Relaxed structures: P41212 TeO2(101) on P63/mmc MoSe2(0001)

2 cells of TeO2(101) on 9 of MoSe2(0001), with [010] along [11-20]; the film is strained by +4.0% and −4.2% in the plane and −0.5% along its normal. The learned potential PET-MAD placed the film on the substrate, for up to three pairs of terminations. DFT then relaxed up to 6 Å on each side of the interface, with the rest of the substrate held and the rest of the film rigid, and the same atoms of each slab alone.

The interface (36 Mo, 80 O, 72 Se and 40 Te atoms), relaxed in r2SCAN+rVV10:
228
Lattice="9.9299 0 0 -4.9649 8.5995 0 0 0 60.48" pbc="T T F"
Se 1.66 0.955 7.821
Se 4.97 0.955 7.821
Se 8.28 0.955 7.821
Se 0.005 3.822 7.821
Se 3.315 3.822 7.821
Se 6.625 3.822 7.821
Se -1.65 6.688 7.821
Se 1.66 6.688 7.821
Se 4.97 6.688 7.821
Mo 0.003 1.91 9.476
Mo 3.313 1.91 9.476
Mo 6.623 1.91 9.476
Mo -1.652 4.777 9.476
Mo 1.658 4.777 9.476
Mo 4.968 4.777 9.476
Mo -3.307 7.643 9.476
Mo 0.003 7.643 9.476
Mo 3.313 7.643 9.476
Se 1.657 0.954 11.125
Se 4.967 0.954 11.125
Se 8.277 0.954 11.125
Se 0.002 3.82 11.125
Se 3.312 3.82 11.125
Se 6.622 3.82 11.125
Se -1.653 6.687 11.125
Se 1.657 6.687 11.125
Se 4.967 6.687 11.125
Se 0 1.911 14.41
Se 3.31 1.911 14.41
Se 6.62 1.911 14.41
Se -1.655 4.777 14.41
Se 1.655 4.777 14.41
Se 4.965 4.777 14.41
Se -3.31 7.644 14.41
Se 0 7.644 14.41
Se 3.31 7.644 14.41
Mo 1.655 0.956 16.069
Mo 4.965 0.956 16.069
Mo 8.275 0.956 16.069
Mo 0 3.822 16.069
Mo 3.31 3.822 16.069
Mo 6.62 3.822 16.069
Mo -1.655 6.689 16.069
Mo 1.655 6.689 16.069
Mo 4.965 6.689 16.069
Se 0 1.911 17.728
Se 3.31 1.911 17.728
Se 6.62 1.911 17.728
Se -1.655 4.777 17.728
Se 1.655 4.777 17.728
Se 4.965 4.777 17.728
Se -3.31 7.644 17.728
Se 0 7.644 17.728
Se 3.31 7.644 17.728
Se 1.655 0.956 20.973
Se 4.965 0.956 20.973
Se 8.275 0.956 20.973
Se 0 3.822 20.973
Se 3.31 3.822 20.973
Se 6.62 3.822 20.973
Se -1.655 6.689 20.973
Se 1.655 6.689 20.973
Se 4.965 6.689 20.973
Mo 0 1.911 22.632
Mo 3.31 1.911 22.632
Mo 6.62 1.911 22.632
Mo -1.655 4.777 22.632
Mo 1.655 4.777 22.632
Mo 4.965 4.777 22.632
Mo -3.31 7.644 22.632
Mo 0 7.644 22.632
Mo 3.31 7.644 22.632
Se 1.655 0.956 24.291
Se 4.965 0.956 24.291
Se 8.275 0.956 24.291
Se 0 3.822 24.291
Se 3.31 3.822 24.291
Se 6.62 3.822 24.291
Se -1.655 6.689 24.291
Se 1.655 6.689 24.291
Se 4.965 6.689 24.291
Se -0.002 1.942 27.532
Se 3.292 1.948 27.526
Se 6.62 1.942 27.513
Se -1.656 4.799 27.514
Se 1.647 4.801 27.526
Se 4.953 4.806 27.527
Se -3.324 7.678 27.524
Se -0.005 7.677 27.509
Se 3.308 7.674 27.524
Mo 1.648 0.986 29.191
Mo 4.958 0.999 29.166
Mo 8.269 0.989 29.18
Mo 6.618 3.849 29.171
Mo -0.007 3.852 29.188
Mo 3.298 3.852 29.188
Mo -1.664 6.712 29.16
Mo 1.649 6.714 29.169
Mo 4.959 6.717 29.185
Se 3.308 1.943 30.847
Se 6.613 1.943 30.835
Se -1.667 4.808 30.832
Se 1.644 4.812 30.849
Se 4.967 4.795 30.826
Se -3.302 7.663 30.836
Se -0.011 7.687 30.787
Se 3.291 7.679 30.832
Se -0.011 1.943 30.85
Te -0.162 6.484 33.996
Te 4.805 6.514 33.978
O 0.542 8.327 33.961
O -4.487 8.38 33.983
O -0.82 4.455 34.108
O 4.138 4.476 34.102
O 5.99 2.442 34.42
O 1.037 2.457 34.432
Te 2.013 0.872 34.679
Te 6.991 0.872 34.679
O 6.288 5.883 34.942
O 1.305 5.829 34.969
O 3.684 7.045 35.481
O -1.262 7.051 35.499
Te -0.254 3.498 35.632
Te 4.705 3.501 35.613
O 3.597 1.993 35.723
O 8.562 1.995 35.748
O 1.614 0.329 36.453
O 6.581 0.332 36.452
O -2.037 4.426 36.58
O 2.935 4.425 36.585
Te -2.54 6.208 36.714
Te 2.421 6.204 36.712
Te -0.051 0.469 37.834
Te 4.918 0.47 37.831
O -0.881 6.479 37.996
O 4.088 6.477 37.992
O 0.426 2.26 38.088
O 5.39 2.262 38.082
O 1.153 4.792 38.626
O 6.12 4.794 38.627
Te 2.188 3.203 38.822
Te 7.151 3.203 38.821
O -3.805 8.172 39.034
O 1.16 8.172 39.034
O 3.601 0.877 39.475
O 8.566 0.877 39.475
Te -0.297 5.882 39.697
Te 4.668 5.882 39.697
O -1.346 4.295 39.89
O 3.619 4.295 39.89
O 1.622 2.616 40.532
O 6.587 2.616 40.532
O -2.014 6.817 40.517
O 2.951 6.817 40.517
Te 2.381 0.024 40.664
Te 7.346 0.024 40.664
Te -0.074 2.851 41.859
Te 4.891 2.851 41.859
O 4.065 0.3 42.034
O 9.03 0.3 42.034
O 0.416 4.666 42.05
O 5.381 4.666 42.05
O -3.872 7.165 42.649
O 1.093 7.165 42.649
Te -2.76 5.638 42.855
Te 2.205 5.638 42.855
O 1.16 2.007 43.056
O 6.125 2.007 43.056
O -1.364 3.311 43.497
O 3.601 3.311 43.497
Te -0.297 8.317 43.719
Te 4.668 8.317 43.719
O -1.346 6.73 43.912
O 3.619 6.73 43.912
O 2.951 0.652 44.539
O 7.916 0.652 44.539
O 1.622 5.051 44.553
O 6.587 5.051 44.553
Te 2.381 2.459 44.686
Te 7.346 2.459 44.686
Te -0.074 5.285 45.881
Te 4.891 5.285 45.881
O -0.9 2.735 46.056
O 4.065 2.735 46.056
O 0.416 7.101 46.072
O 5.381 7.101 46.072
O 1.093 1 46.671
O 6.058 1 46.671
Te -2.76 8.072 46.877
Te 2.205 8.072 46.877
O 1.16 4.442 47.077
O 6.125 4.442 47.077
O -1.364 5.746 47.518
O 3.601 5.746 47.518
Te -0.297 2.152 47.74
Te 4.668 2.152 47.74
O 3.616 0.555 47.94
O 8.581 0.555 47.94
O 2.916 3.067 48.505
O 7.881 3.067 48.505
O -3.34 7.451 48.583
O 1.625 7.451 48.583
Te -2.55 4.868 48.741
Te 2.415 4.868 48.741
Te -0.061 7.71 49.85
Te 4.904 7.71 49.85
O 0.443 0.901 49.967
O 5.408 0.901 49.967
O -0.875 5.036 50.122
O 4.09 5.036 50.122
O 1.077 3.334 50.805
O 6.042 3.334 50.805
Te 2.214 1.834 50.933
Te 7.179 1.834 50.933
O -3.754 6.878 51.094
O 1.211 6.878 51.094
O -1.202 8.115 51.596
O 3.763 8.115 51.596
Te -0.456 4.468 51.892
Te 4.509 4.468 51.892
O -1.478 2.905 52.139
O 3.487 2.905 52.139
O 1.624 0.875 52.454
O 6.589 0.875 52.454
O -1.945 5.618 52.642
O 3.02 5.618 52.642
Te -2.658 7.458 52.61
Te 2.307 7.458 52.61

The strained slab of P41212 TeO2(101) alone (80 O and 40 Te atoms), relaxed in r2SCAN+rVV10:
120
Lattice="9.9299 0 0 -4.9649 8.5995 0 0 0 32" pbc="T T F"
Te -0.157 6.489 6.687
Te 4.808 6.489 6.687
O -4.42 8.328 6.654
O 0.545 8.328 6.654
O -0.826 4.483 6.838
O 4.138 4.482 6.837
O 1.008 2.441 7.163
O 5.973 2.442 7.163
Te 2.015 0.876 7.401
Te 6.98 0.877 7.401
O 1.312 5.857 7.67
O 6.277 5.857 7.67
O -1.261 7.055 8.188
O 3.704 7.055 8.188
Te -0.263 3.508 8.356
Te 4.701 3.508 8.356
O 3.583 2.009 8.474
O 8.549 2.009 8.475
O 1.604 0.317 9.164
O 6.57 0.318 9.165
O -2.027 4.444 9.306
O 2.937 4.444 9.306
Te -2.537 6.225 9.418
Te 2.428 6.224 9.418
Te -0.055 0.479 10.554
Te 4.91 0.479 10.554
O -0.878 6.497 10.712
O 4.087 6.497 10.712
O 0.429 2.269 10.801
O 5.394 2.269 10.801
O 1.154 4.805 11.348
O 6.119 4.805 11.347
Te 2.187 3.215 11.539
Te 7.152 3.215 11.539
O -3.808 8.182 11.752
O 1.157 8.182 11.752
O 3.599 0.887 12.193
O 8.564 0.887 12.193
Te -0.3 5.892 12.415
Te 4.665 5.892 12.415
O -1.348 4.305 12.608
O 3.617 4.305 12.608
O 1.619 2.626 13.249
O 6.584 2.626 13.249
O -2.017 6.827 13.235
O 2.949 6.827 13.235
Te 2.379 0.034 13.382
Te 7.343 0.034 13.382
Te -0.077 2.861 14.577
Te 4.888 2.861 14.577
O 4.063 0.31 14.751
O 9.028 0.31 14.751
O 0.414 4.676 14.768
O 5.379 4.676 14.768
O -3.874 7.175 15.367
O 1.091 7.175 15.367
Te -2.763 5.648 15.573
Te 2.202 5.648 15.573
O 1.157 2.017 15.773
O 6.122 2.017 15.773
O -1.366 3.321 16.214
O 3.599 3.321 16.214
Te -0.3 8.327 16.436
Te 4.665 8.327 16.436
O -1.348 6.74 16.63
O 3.617 6.74 16.63
O 2.948 0.662 17.257
O 7.913 0.662 17.257
O 1.619 5.061 17.271
O 6.584 5.061 17.271
Te 2.379 2.469 17.404
Te 7.343 2.469 17.404
Te -0.077 5.295 18.598
Te 4.888 5.295 18.598
O -0.902 2.745 18.773
O 4.063 2.745 18.773
O 0.414 7.111 18.789
O 5.379 7.111 18.789
O 1.091 1.01 19.388
O 6.056 1.01 19.388
Te -2.763 8.082 19.594
Te 2.202 8.082 19.594
O 1.157 4.452 19.795
O 6.122 4.452 19.795
O -1.366 5.756 20.236
O 3.599 5.756 20.236
Te -0.3 2.162 20.458
Te 4.665 2.162 20.458
O 3.614 0.565 20.657
O 8.579 0.565 20.657
O 2.913 3.078 21.223
O 7.878 3.078 21.223
O -3.342 7.461 21.3
O 1.623 7.461 21.3
Te -2.553 4.878 21.459
Te 2.412 4.878 21.459
Te -0.063 7.72 22.567
Te 4.902 7.72 22.567
O 0.441 0.911 22.685
O 5.406 0.911 22.685
O -0.878 5.046 22.839
O 4.087 5.046 22.839
O 1.075 3.344 23.522
O 6.04 3.344 23.522
Te 2.211 1.844 23.651
Te 7.176 1.844 23.651
O -3.757 6.888 23.812
O 1.208 6.888 23.812
O -1.204 8.125 24.314
O 3.761 8.125 24.314
Te -0.458 4.478 24.61
Te 4.507 4.478 24.61
O -1.481 2.915 24.856
O 3.484 2.915 24.856
O 1.622 0.885 25.172
O 6.587 0.885 25.172
Te -2.66 7.468 25.328
Te 2.305 7.468 25.328
O -1.948 5.628 25.359
O 3.017 5.628 25.359
